Relaxed structures from a DFT study of one H2O molecule in organosilicate glass (SiCOH) with two methyl groups to three Si (modelled as Si27C18O45H54)

They can include metastable forms, forms that only their symmetry keeps from distorting, and reference structures, such as a clean host or a free molecule. Many lattices were held, and may come from another functional. Learned potentials proposed many of the starting structures, and made any amorphous part.

A cell of the film with one added H2O (18 C, 56 H, 46 O and 27 Si atoms), relaxed in r2SCAN+rVV10:
147
Lattice="12.579 0.0609 0.2249 0.062 11.8359 0.0011 0.2299 -0.0009 12.4264" pbc="T T T"
O 0.961 9.808 0.09
H 2.869 4.256 0.346
Si 2.481 9.287 0.327
O 8.194 11.149 0.297
H 7.272 8.181 0.362
O 11.897 0.147 0.466
C 6.44 8.886 0.467
Si 4.386 11.797 0.497
H 9.032 5.961 0.628
O 3.406 10.547 0.756
Si 2.174 1.984 0.993
O 3.658 1.326 1.061
H 11.541 3.019 1.071
C 2.268 3.807 1.141
H 1.264 4.244 1.108
H 5.756 6.104 1.129
H 5.684 8.423 1.109
C 10.876 9.406 1.101
Si 12.308 10.542 1.127
Si 7.009 10.477 1.195
H 10.657 6.248 1.289
O 5.783 11.556 1.269
H 5.203 4.444 1.441
H 2.09 7.092 1.4
H 9.968 9.903 1.445
H 9.885 4.669 1.483
C 9.7 5.748 1.47
C 2.521 8.055 1.696
H 11.065 8.537 1.74
C 5.222 5.465 1.838
H 4.186 5.806 1.88
H 2.713 4.07 2.103
H 3.54 7.881 2.054
O 1.242 1.409 2.181
O 0.213 10.813 2.437
H 9.015 1.863 2.483
H 1.944 8.439 2.544
O 7.604 10.277 2.693
O 8.491 7.816 3.017
Si 0.43 0.407 3.142
Si 8.944 6.259 3.062
O 7.626 5.333 3.353
Si 6.002 5.461 3.497
C 8.831 1.711 3.553
H 8.423 0.703 3.668
O 11.614 1.181 3.754
H 2.814 5.38 3.847
Si 8.207 9.232 3.78
H 10.532 10.049 3.817
H 8.071 2.434 3.867
H 1.06 5.394 4.14
O 5.44 4.196 4.344
O 10.005 6.061 4.294
O 5.651 6.828 4.326
O 1.323 0.141 4.467
Si 10.396 1.967 4.475
O 10.778 3.557 4.524
C 2.043 5.424 4.621
C 9.745 9.865 4.554
O 7.069 8.972 4.928
H 2.148 6.392 5.123
H 9.579 10.786 5.119
H 4.976 1.307 5.161
O 1.907 2.607 5.176
Si 10.282 4.866 5.348
H 10.114 9.105 5.253
Si 6.374 7.642 5.53
H 6.656 1.685 5.577
Si 1.562 1.126 5.727
Si 2.237 4.066 5.845
C 5.613 1.842 5.872
Si 5.268 3.64 5.873
O 10.299 1.465 6.032
O 8.921 4.503 6.158
O 7.521 6.717 6.207
O 3.766 4.015 6.414
O 11.448 5.318 6.387
H 7.368 11.077 6.427
O 0.225 1.125 6.62
H 0.372 7.806 6.625
O 5.28 8.014 6.646
H 11.927 9.285 6.614
O 2.764 0.595 6.657
O 6.338 4.417 6.83
H 5.478 1.393 6.858
Si 7.712 5.272 6.944
O 1.178 4.271 7.076
O 4.079 10.238 7.235
H 8.405 0.301 7.329
Si 11.319 1.605 7.284
H 8.766 10.395 7.273
C 7.982 11.157 7.33
C 12.268 8.556 7.358
Si 12.175 4.551 7.645
H 11.399 7.981 7.69
O 11.386 3.128 7.826
Si 2.938 11.253 7.759
Si 4.845 8.963 7.87
O 1.534 10.483 7.86
O 10.795 0.601 8.432
Si 0.511 9.402 8.502
C 8.158 5.508 8.709
O 6.123 9.495 8.706
H 8.898 6.307 8.816
O 3.869 8.134 8.839
Si 6.944 10.906 8.813
H 4.223 2.963 8.883
O 5.857 0.334 8.96
H 8.601 4.587 9.107
O 3.264 0.015 9.208
C 12.042 5.466 9.227
H 12.565 6.424 9.21
H 7.287 5.777 9.314
H 2.498 5.488 9.443
H 11 5.639 9.511
O 1.32 8.407 9.503
O 11.975 10.288 9.581
Si 11.4 11.775 9.812
Si 4.566 0.746 9.867
C 4.33 2.567 9.9
H 12.504 4.855 10.009
Si 2.775 7.866 10.008
H 8.084 2.085 10.165
O 7.81 10.802 10.184
O 12.483 0.926 10.411
H 3.408 2.808 10.44
H 5.16 3.095 10.381
C 2.715 6.062 10.35
H 3.687 5.729 10.732
O 10.187 11.676 10.859
H 7.697 4.302 11.11
H 1.953 5.822 11.099
C 7.991 1.669 11.175
Si 8.615 11.744 11.229
O 4.832 0.12 11.341
O 3.234 8.684 11.338
H 6.948 1.757 11.492
O 7.232 4.878 11.731
H 8.604 2.263 11.861
H 12.137 3.78 11.938
H 6.23 9.033 11.9
Si 12.686 1.357 11.968
O 1.703 1.532 12.005
H 10.692 2.778 12.114
C 11.741 2.876 12.41
H 7.11 4.341 12.525
H 10.928 9.054 12.506

A cell of the film with one added H2O (18 C, 56 H, 46 O and 27 Si atoms), relaxed in r2SCAN+rVV10:
147
Lattice="12.1381 -0.1756 0.0355 -0.1779 12.2876 0.3125 0.0369 0.3095 12.2571" pbc="T T T"
H 10.791 5.105 0.354
C 4.417 10.628 0.54
H 9.259 3.158 0.599
H 3.958 9.632 0.57
O 1.899 11.832 0.69
C 9.794 2.226 0.792
H 9.055 1.431 0.941
Si 10.653 9.29 1.022
H 5.419 10.562 0.971
O 4.097 1.063 1.08
O 7.11 4.548 1.074
O 4.692 6.813 1.213
Si 5.499 1.822 1.281
H 12.001 4.283 1.339
C 11.335 5.149 1.302
O 11.71 10.508 1.291
Si 0.136 6.886 1.448
H 8.282 8.855 1.41
H 8.609 10.596 1.389
Si 3.333 11.825 1.421
H 10.338 2.347 1.735
O 11.236 7.941 1.699
C 8.995 9.627 1.721
O 6.624 0.758 1.785
H 10.603 5.058 2.111
O 5.421 3.024 2.378
Si 6.557 4.197 2.584
O 1.1 6.747 2.747
Si 4.98 6.814 2.79
H 9.011 9.636 2.814
O 3.146 11.472 2.997
O 5.83 5.507 3.227
O 5.871 8.117 3.173
O 6.44 10.691 3.226
O 8.647 0.059 3.3
H 8.467 2.829 3.3
O 2.198 9.061 3.356
Si 6.866 12.245 3.437
O 3.597 6.825 3.617
H 11.523 12.073 3.557
C 7.91 3.68 3.704
Si 2.122 7.484 3.743
H 8.613 4.503 3.875
H 1.708 1.344 3.953
H 11.023 10.445 4.005
H 0.12 2.116 4.059
Si 5.886 9.442 4.09
Si 2.95 10.298 4.081
H 1.588 3.086 4.24
H 10.927 5.985 4.33
O 6.304 0.555 4.432
C 11.094 11.476 4.366
C 1.133 2.118 4.473
O 4.396 9.774 4.611
H 7.513 3.379 4.679
H 10.809 7.709 4.692
Si 9.454 12.089 4.901
H 6.891 5.941 5.055
C 10.914 6.716 5.145
H 11.799 11.473 5.203
O 1.617 7.34 5.261
O 9.709 1.215 5.387
O 6.845 9.203 5.376
O 2.136 10.82 5.365
H 10.02 6.526 5.75
H 7.208 7.28 5.716
O 7.333 6.323 5.827
O 8.76 10.96 5.848
O 4.204 0.104 5.947
Si 5.796 0.359 5.977
H 10.12 4.19 6.106
Si 0.324 6.795 6.096
Si 1.117 1.86 6.308
H 5.71 2.743 6.514
O 0.658 5.256 6.513
Si 7.49 10.211 6.517
Si 2.669 11.611 6.702
O 1.729 0.427 6.765
Si 10.154 1.862 6.819
H 3.826 5.491 6.823
C 9.672 3.629 6.931
H 8.595 3.812 6.912
O 6.362 11.322 6.908
O 11.76 1.733 6.975
C 6.142 1.853 6.984
O 2.006 3.031 7.014
H 7.212 2.01 7.134
O 0.21 7.724 7.422
Si 1.684 4.528 7.554
H 8.863 8.551 7.585
C 3.257 5.465 7.759
H 3.691 9.693 7.822
H 10.075 4.046 7.862
C 8.009 9.154 7.916
O 9.43 0.977 7.977
H 5.677 1.744 7.97
H 3.062 6.498 8.066
C 2.96 10.461 8.099
H 7.208 8.468 8.202
H 2.032 9.964 8.392
H 3.89 5.002 8.526
H 8.325 9.725 8.792
H 9.747 6.823 8.92
O 0.859 4.41 8.954
Si 12.045 7.705 9.036
H 3.34 10.999 8.975
O 11.771 9.294 9.292
Si 9.447 0.367 9.474
H 7.179 4.246 9.56
H 10.863 5.628 9.602
C 10.607 6.692 9.587
H 6.979 11.774 9.613
O 1.262 7.462 9.8
O 10.102 11.253 9.765
H 2.086 1.735 10.033
H 6.235 7.763 10.064
H 7.194 1.004 10.217
H 3.35 2.972 10.158
H 8.175 5.406 10.442
Si 11.224 10.299 10.418
C 7.544 12.347 10.356
O 10.192 1.417 10.458
Si 1.136 3.953 10.488
C 7.702 4.421 10.508
C 2.403 2.627 10.587
H 8.492 3.67 10.596
H 10.295 6.993 10.594
O 0.29 11.384 11.007
C 6.164 7.952 11.14
O 11.842 3.335 11.155
Si 1.855 6.87 11.175
O 3.431 7.212 11.201
O 1.637 5.275 11.3
H 5.943 9.013 11.285
H 7.537 11.787 11.298
H 2.598 2.339 11.623
O 5.217 5.303 11.594
H 7.147 7.748 11.581
O 10.579 9.438 11.648
Si 10.993 2.069 11.707
H 4.545 11.227 11.744
Si 6.507 4.349 11.898
Si 4.864 6.875 11.867
O 6.001 2.805 12.131
O 12.049 0.989 12.306
O 1.103 7.577 12.422
Si 0.406 11.995 12.515

A cell of the film with one added H2O (18 C, 56 H, 46 O and 27 Si atoms), relaxed in r2SCAN+rVV10:
147
Lattice="12.1381 -0.1756 0.0355 -0.1779 12.2876 0.3125 0.0369 0.3095 12.2571" pbc="T T T"
O 12.032 0.666 0.086
H 10.89 4.921 0.397
H 9.251 3.117 0.644
C 4.405 10.58 0.57
H 2.614 4.273 0.737
H 3.971 9.577 0.657
C 9.814 2.202 0.839
O 1.879 11.772 0.767
Si 10.564 9.292 0.927
O 4.098 1.038 1.01
H 9.099 1.389 1.008
H 5.425 10.547 0.964
O 7.109 4.509 1.125
O 4.824 6.966 1.161
Si 5.496 1.791 1.259
H 8.178 8.923 1.321
O 11.664 10.459 1.263
C 11.382 5.075 1.361
Si 0.073 6.878 1.425
H 8.572 10.651 1.365
Si 3.34 11.799 1.443
H -0.027 4.447 1.468
O 11.089 7.878 1.506
O 2.767 4.457 1.677
C 8.923 9.655 1.652
O 6.608 0.743 1.807
H 10.368 2.349 1.772
H 3.472 3.854 1.96
H 10.619 4.995 2.142
O 5.346 3 2.35
Si 6.471 4.191 2.609
H 8.951 9.62 2.744
O 0.949 6.927 2.78
Si 4.947 6.854 2.758
O 3.22 11.525 3.042
O 5.68 5.48 3.18
O 8.631 0.049 3.315
O 5.872 8.096 3.252
O 6.417 10.68 3.26
H 8.366 2.839 3.401
O 2.156 9.168 3.384
O 3.521 6.918 3.498
H 11.515 12.137 3.54
Si 6.849 12.229 3.463
Si 2.068 7.579 3.717
C 7.781 3.683 3.779
H 11.021 10.49 3.914
H 1.638 1.162 3.982
H 8.467 4.52 3.957
H 0.234 2.232 4.061
Si 5.884 9.43 4.149
Si 2.969 10.354 4.123
H 1.859 2.902 4.213
C 11.097 11.501 4.324
H 10.871 6.057 4.355
O 6.301 0.56 4.457
C 1.229 2.047 4.48
H 7.354 3.387 4.742
H 10.801 7.781 4.739
O 4.388 9.772 4.662
Si 9.463 12.09 4.898
C 10.907 6.781 5.174
H 11.812 11.46 5.153
O 1.627 7.386 5.256
O 9.718 1.218 5.383
O 6.846 9.234 5.43
O 2.16 10.899 5.401
H 10.046 6.605 5.827
O 8.802 10.958 5.863
O 4.248 0.125 6.034
Si 5.838 0.382 6.018
H 10.179 4.197 5.962
Si 0.342 6.831 6.09
Si 1.16 1.856 6.32
O 0.659 5.284 6.491
Si 7.525 10.227 6.544
H 5.671 2.759 6.56
Si 10.187 1.903 6.787
C 9.74 3.684 6.822
H 8.661 3.858 6.814
H 3.793 5.525 6.817
Si 2.705 11.634 6.763
O 1.777 0.453 6.859
O 11.787 1.736 6.949
C 6.186 1.896 6.997
O 2.015 3.063 7.006
O 6.429 11.367 6.957
H 7.254 2.108 7.07
O 0.23 7.731 7.434
Si 1.67 4.553 7.543
H 8.908 8.58 7.611
H 10.16 4.14 7.725
C 3.239 5.494 7.762
H 3.719 9.679 7.814
O 9.436 1.116 7.995
H 5.802 1.763 8.015
C 8.064 9.19 7.952
H 3.048 6.525 8.078
C 2.99 10.437 8.121
H 7.263 8.518 8.268
H 2.061 9.933 8.399
H 3.881 5.023 8.517
H 8.401 9.77 8.814
O 0.824 4.416 8.934
H 9.719 6.975 9.045
Si -0.062 7.886 9.013
H 3.375 10.943 9.014
O 11.855 9.305 9.299
Si 9.49 0.386 9.437
H 10.813 5.662 9.527
H 7.034 11.756 9.518
H 7.224 4.253 9.605
C 10.619 6.736 9.62
O 10.225 11.33 9.6
O 1.279 7.41 9.801
H 6.155 7.644 9.907
H 2.01 1.686 9.953
H 3.304 2.89 10.064
H 7.244 0.876 10.285
C 7.607 12.255 10.306
Si 11.259 10.354 10.358
O 10.187 1.373 10.515
C 2.358 2.564 10.51
Si 1.113 3.914 10.451
H 8.206 5.42 10.499
C 7.738 4.433 10.557
H 8.53 3.684 10.65
H 10.406 6.961 10.671
C 6.138 7.916 10.966
H 5.898 8.982 11.038
O 0.315 11.4 11.014
O 11.832 3.309 11.15
Si 1.862 6.822 11.182
O 3.43 7.172 11.221
H 7.636 11.594 11.18
O 1.672 5.211 11.281
H 7.148 7.772 11.368
H 2.566 2.256 11.539
O 10.485 9.545 11.546
O 5.236 5.298 11.641
Si 11 2.044 11.744
Si 4.893 6.888 11.846
H 4.485 11.138 11.761
Si 6.527 4.342 11.932
O 6.027 2.789 12.127
O 1.087 7.511 12.418
Si 0.399 11.967 12.542

A cell of the film with one added H2O (18 C, 56 H, 46 O and 27 Si atoms), relaxed in r2SCAN+rVV10:
147
Lattice="12.1381 -0.1756 0.0355 -0.1779 12.2876 0.3125 0.0369 0.3095 12.2571" pbc="T T T"
H 10.86 5.115 0.286
C 4.497 10.632 0.541
H 9.311 3.134 0.635
H 4.07 9.623 0.603
O 1.969 11.798 0.624
C 9.899 2.236 0.837
H 9.204 1.414 1.04
Si 10.694 9.315 1.004
H 5.504 10.605 0.964
O 4.131 1.06 1.075
O 7.153 4.524 1.071
C 11.389 5.168 1.241
O 4.608 6.828 1.193
Si 5.522 1.838 1.278
H 12.057 4.305 1.294
O 11.757 10.532 1.265
Si 0.187 6.905 1.403
H 8.317 8.904 1.391
H 8.67 10.639 1.398
Si 3.382 11.816 1.398
O 11.287 7.959 1.658
C 9.041 9.659 1.715
O 6.66 0.812 1.825
H 10.47 2.416 1.754
H 10.644 5.077 2.04
O 5.399 3.06 2.356
Si 6.557 4.226 2.58
O 1.127 6.75 2.718
Si 4.969 6.845 2.762
H 9.053 9.653 2.808
O 3.151 11.476 2.97
O 5.842 8.175 3.089
Si 7.038 -0.016 3.163
O 5.848 5.558 3.153
O 6.414 10.733 3.222
H 8.441 2.834 3.344
O 2.187 9.075 3.343
O 8.639 0.05 3.369
O 3.61 6.855 3.629
H 11.462 11.851 3.577
C 7.869 3.682 3.732
Si 2.131 7.496 3.728
H 1.866 1.65 3.94
H 8.565 4.504 3.932
H 0.102 1.74 3.994
Si 5.877 9.457 4.064
Si 2.948 10.31 4.062
H 4.273 3.137 4.16
H 1.064 3.21 4.212
H 10.902 10.292 4.168
H 10.897 5.962 4.327
C 1.018 2.138 4.437
C 11.033 11.344 4.445
O 6.286 0.583 4.464
H 10.799 7.697 4.645
O 4.388 9.787 4.604
H 7.419 3.381 4.683
O 4.318 3.546 5.037
Si 9.428 12.055 4.976
C 10.902 6.715 5.121
O 1.601 7.352 5.239
O 6.846 9.202 5.33
O 2.128 10.85 5.335
H 11.767 11.368 5.256
O 9.756 1.195 5.428
H 3.582 3.19 5.557
H 10.022 6.553 5.752
O 4.146 0.199 5.934
Si 5.755 0.365 6
O 8.69 10.991 5.961
H 10.009 4.208 6.061
Si 0.316 6.803 6.072
Si 1.07 1.892 6.269
O 0.642 5.263 6.489
Si 7.401 10.183 6.524
H 5.881 2.713 6.633
O 1.652 0.446 6.712
H 3.798 5.522 6.675
Si 2.632 11.658 6.671
Si 10.148 1.903 6.841
O 2.048 3.052 6.893
C 9.587 3.65 6.901
H 8.499 3.753 6.875
O 6.231 11.261 6.888
O 11.76 1.86 7.012
C 6.185 1.769 7.097
H 7.251 1.787 7.332
O 0.187 7.73 7.397
Si 1.715 4.54 7.489
C 3.284 5.487 7.642
H 8.71 8.494 7.637
H 9.96 4.109 7.824
H 3.68 9.77 7.813
C 7.867 9.123 7.942
O 9.454 1.042 8.03
H 5.639 1.662 8.042
H 3.094 6.512 7.976
C 2.932 10.524 8.079
H 7.033 8.468 8.21
H 3.958 5.015 8.368
H 2.01 10.012 8.366
H 8.174 9.691 8.823
O 0.93 4.376 8.903
H 9.745 6.885 8.999
Si -0.076 7.894 8.982
H 3.294 11.074 8.954
O 11.789 9.305 9.274
Si 9.464 0.373 9.501
H 10.876 5.632 9.547
H 7.205 4.154 9.568
C 10.64 6.7 9.602
H 6.99 11.797 9.614
O 10.114 11.259 9.731
O 1.293 7.476 9.754
H 2.164 1.739 10.033
H 3.41 2.997 10.156
H 6.411 7.741 10.161
H 7.215 0.994 10.269
Si 1.183 3.949 10.449
H 8.147 5.412 10.38
Si 11.241 10.318 10.394
C 7.561 12.343 10.373
O 10.214 1.376 10.528
C 7.724 4.41 10.5
C 2.463 2.641 10.58
H 8.55 3.703 10.624
H 10.395 6.95 10.64
O 0.305 11.411 10.972
O 11.881 3.328 11.099
Si 1.898 6.881 11.125
O 3.479 7.203 11.117
O 1.658 5.288 11.249
C 6.23 7.945 11.22
H 5.998 9.009 11.326
H 7.556 11.75 11.295
H 2.653 2.366 11.62
O 5.247 5.304 11.606
O 10.603 9.465 11.631
Si 11.059 2.072 11.721
H 4.603 11.206 11.737
H 7.164 7.749 11.76
Si 6.537 4.347 11.898
Si 4.879 6.877 11.863
O 6.026 2.802 12.123
O 12.152 1.018 12.301
O 1.169 7.591 12.385
Si 0.463 12.005 12.483

A cell of the film with one added H2O (18 C, 56 H, 46 O and 27 Si atoms), relaxed in r2SCAN+rVV10:
147
Lattice="12.1381 -0.1756 0.0355 -0.1779 12.2876 0.3125 0.0369 0.3095 12.2571" pbc="T T T"
O 12.028 0.631 0.072
H 10.821 4.978 0.367
O 8.582 6.732 0.445
H 4.005 9.583 0.644
C 4.448 10.585 0.595
H 9.256 3.086 0.654
O 1.926 11.781 0.686
H 8.164 5.945 0.834
C 9.82 2.174 0.861
Si 10.576 9.342 0.887
O 4.098 1.037 1.045
H 9.337 6.943 1.014
H 5.452 10.538 1.023
H 9.105 1.367 1.051
O 7.094 4.495 1.121
O 4.911 6.982 1.104
H 8.162 9.194 1.135
O 11.759 10.418 1.223
Si 5.483 1.807 1.288
C 11.336 5.112 1.321
H 8.719 10.878 1.299
H 12.072 4.309 1.419
Si 0.014 6.923 1.406
Si 3.351 11.797 1.436
O 10.995 7.901 1.533
C 8.945 9.836 1.552
O 6.611 0.766 1.826
H 10.385 2.335 1.785
H 10.597 4.994 2.122
O 5.352 3.008 2.381
Si 6.457 4.197 2.621
H 8.902 9.748 2.64
O 0.921 6.922 2.746
Si 4.98 6.889 2.704
O 3.159 11.513 3.026
O 5.697 5.517 3.162
O 5.86 8.133 3.246
O 8.63 0.073 3.34
O 3.501 6.914 3.347
O 6.407 10.71 3.296
H 8.38 2.882 3.411
O 2.107 9.162 3.4
H 11.454 11.903 3.45
Si 6.848 12.26 3.485
Si 2.062 7.565 3.674
C 7.787 3.722 3.786
H 0.748 1.282 4.035
H 8.462 4.568 3.961
H 10.88 10.322 3.958
Si 2.925 10.357 4.122
Si 5.857 9.454 4.162
H 2.353 1.982 4.272
H 0.926 3.026 4.317
C 11.042 11.35 4.299
H 10.927 5.952 4.376
O 6.303 0.597 4.479
C 1.306 2.034 4.592
O 4.349 9.774 4.648
H 10.863 7.687 4.711
H 7.366 3.426 4.751
Si 9.464 12.054 4.907
H 11.797 11.31 5.091
C 10.968 6.699 5.173
O 1.685 7.293 5.215
O 9.816 1.173 5.389
O 2.134 10.906 5.41
O 6.794 9.242 5.457
H 10.11 6.543 5.835
H 10.227 4.156 5.927
O 8.759 10.962 5.882
O 4.227 0.141 6.016
Si 5.818 0.404 6.031
Si 0.407 6.775 6.087
Si 1.197 1.823 6.42
O 0.728 5.24 6.528
H 5.675 2.783 6.577
Si 7.483 10.234 6.568
Si 10.223 1.881 6.799
C 9.772 3.661 6.788
H 8.693 3.831 6.753
Si 2.715 11.611 6.775
O 1.786 0.402 6.943
H 3.85 5.492 6.898
O 11.817 1.725 7.024
C 6.159 1.909 7.026
O 6.393 11.383 6.973
H 7.229 2.1 7.134
O 2.065 3.02 7.107
O 0.308 7.723 7.396
Si 1.719 4.523 7.612
H 8.8 8.521 7.6
H 10.17 4.136 7.692
H 3.786 9.636 7.73
C 3.286 5.467 7.837
O 9.428 1.12 7.997
H 5.741 1.781 8.031
C 8.027 9.203 7.973
H 3.086 6.5 8.142
C 3.07 10.383 8.089
H 7.207 8.601 8.369
H 2.158 9.867 8.399
H 3.921 5.005 8.602
H 9.763 6.896 8.848
H 8.464 9.782 8.789
O 0.849 4.416 8.986
Si -0.054 7.894 8.964
H 3.495 10.871 8.972
O 11.854 9.316 9.229
Si 9.475 0.371 9.431
H 10.854 5.664 9.505
C 10.616 6.733 9.515
H 7.023 11.738 9.484
H 7.239 4.274 9.599
O 10.226 11.328 9.579
H 5.944 7.595 9.738
O 1.268 7.441 9.799
H 2.116 1.758 10.06
H 3.345 3.022 10.238
H 7.228 0.832 10.284
Si 11.281 10.354 10.31
C 7.593 12.22 10.284
O 10.153 1.346 10.533
Si 1.098 3.943 10.522
H 10.288 7.007 10.526
C 2.394 2.649 10.635
C 7.738 4.422 10.565
H 8.224 5.402 10.551
H 8.512 3.655 10.658
C 6.019 7.925 10.78
H 5.738 8.982 10.817
O 0.34 11.408 10.954
H 7.059 7.83 11.109
H 7.624 11.538 11.142
O 11.807 3.281 11.159
Si 1.797 6.859 11.203
O 3.37 7.16 11.285
O 1.539 5.273 11.355
O 10.541 9.537 11.512
O 5.232 5.308 11.618
Si 10.987 2.012 11.749
H 2.57 2.35 11.671
Si 4.883 6.902 11.787
H 4.57 11.161 11.792
Si 6.503 4.332 11.916
O 5.995 2.791 12.141
O 1.007 7.61 12.402
Si 0.442 11.956 12.487

A cell of the film with one added H2O (18 C, 56 H, 46 O and 27 Si atoms), relaxed in r2SCAN+rVV10:
147
Lattice="12.1381 -0.1756 0.0355 -0.1779 12.2876 0.3125 0.0369 0.3095 12.2571" pbc="T T T"
O 12.078 0.739 0.094
H 10.822 5.083 0.334
C 4.423 10.586 0.496
H 3.954 9.596 0.564
O 1.926 11.827 0.689
H 9.289 3.138 0.778
C 9.858 2.219 0.931
H 5.433 10.519 0.906
O 4.172 1.043 0.975
Si 10.654 9.329 0.972
H 9.151 1.405 1.122
O 7.085 4.597 1.186
O 4.566 6.694 1.243
Si 5.571 1.788 1.254
H 12.037 4.298 1.34
C 11.36 5.154 1.283
O 11.714 10.54 1.269
H 8.597 10.602 1.335
Si 0.145 6.903 1.406
H 8.298 8.858 1.388
Si 3.382 11.818 1.378
O 11.237 7.957 1.596
C 9 9.646 1.682
O 6.673 0.698 1.751
H 10.458 2.35 1.838
H 10.625 5.067 2.091
O 5.436 2.947 2.39
Si 6.493 4.178 2.664
O 1.058 6.818 2.742
Si 4.89 6.759 2.821
H 9.022 9.674 2.775
O 3.23 11.495 2.965
O 5.813 8.062 3.121
O 6.452 10.612 3.149
O 8.662 -0.029 3.294
O 5.676 5.432 3.289
H 8.419 2.846 3.412
O 2.182 9.126 3.37
Si 6.886 12.158 3.393
H 11.509 12.151 3.553
O 3.522 6.857 3.67
H 1.204 1.299 3.815
C 7.849 3.699 3.794
Si 2.064 7.553 3.754
H 8.539 4.539 3.93
H 1.089 3.059 4.037
Si 5.894 9.382 4.045
H 11.117 10.491 3.98
Si 2.994 10.345 4.068
H 2.644 2.236 4.219
H 10.785 6.191 4.272
O 6.303 0.452 4.379
C 1.567 2.143 4.405
C 11.132 11.517 4.36
O 4.421 9.769 4.596
H 7.462 3.422 4.778
H 10.67 7.879 4.787
Si 9.464 12.038 4.903
C 10.789 6.85 5.145
H 11.845 11.543 5.19
O 1.5 7.424 5.255
O 6.876 9.144 5.305
O 2.197 10.917 5.345
O 9.642 1.158 5.405
H 9.918 6.605 5.761
O 8.822 10.863 5.833
H 10.048 4.213 5.887
O 4.285 0.124 6.014
Si 5.885 0.298 5.952
Si 0.209 6.858 6.073
Si 1.267 1.944 6.212
H 5.896 2.679 6.437
O 0.514 5.295 6.433
Si 7.527 10.112 6.46
O 11.845 1.828 6.671
Si 10.234 1.919 6.72
Si 2.72 11.665 6.711
O 1.823 0.527 6.78
C 9.719 3.682 6.783
C 6.351 1.792 6.894
H 7.431 1.934 6.928
H 8.639 3.809 6.891
H 3.746 5.57 6.879
O 6.42 11.24 6.869
O 2.037 3.169 6.979
O 0.118 7.726 7.438
Si 1.56 4.633 7.502
H 8.825 8.393 7.537
H 10.208 4.152 7.644
C 3.032 5.736 7.693
H 2.732 6.787 7.66
H 3.667 9.71 7.829
H 5.993 1.732 7.925
C 8.025 9.062 7.874
O 9.658 1.153 8.027
C 2.932 10.478 8.091
H 7.191 8.446 8.219
H 1.986 9.987 8.332
H 4.643 3.737 8.366
H 3.55 5.599 8.646
H 8.41 9.649 8.713
O 0.727 4.435 8.889
H 3.278 10.993 8.993
O 5.271 3.727 9.1
Si 12.044 7.742 9.064
H 9.685 7.052 9.178
O 11.843 9.342 9.296
Si 9.494 0.411 9.448
H 7.045 11.823 9.352
H 10.77 5.705 9.571
H 7.513 4.279 9.717
C 10.609 6.78 9.698
O 10.146 11.294 9.674
H 4.918 4.339 9.765
O 1.282 7.461 9.772
H 7.188 1.018 10.017
H 1.835 1.669 9.954
H 3.183 2.811 9.972
H 6.364 7.779 10.236
C 7.55 12.368 10.155
Si 1.032 3.936 10.412
Si 11.253 10.367 10.383
C 2.238 2.554 10.462
O 10.132 1.325 10.623
H 8.262 5.589 10.649
C 7.92 4.551 10.695
H 10.454 6.985 10.763
H 8.792 3.921 10.892
O 0.293 11.467 10.994
O 11.745 3.344 11.117
Si 1.871 6.827 11.132
O 3.461 7.108 11.144
H 7.479 11.771 11.072
O 1.605 5.234 11.219
C 6.178 7.954 11.301
H 5.912 9.005 11.432
H 2.471 2.281 11.495
O 5.296 5.27 11.576
O 10.574 9.516 11.598
H 4.527 11.158 11.692
Si 10.981 2.068 11.78
H 7.118 7.773 11.835
Si 4.862 6.821 11.905
Si 6.619 4.372 11.97
O 6.144 2.815 12.156
O 1.156 7.537 12.397
Si 0.429 12.037 12.518
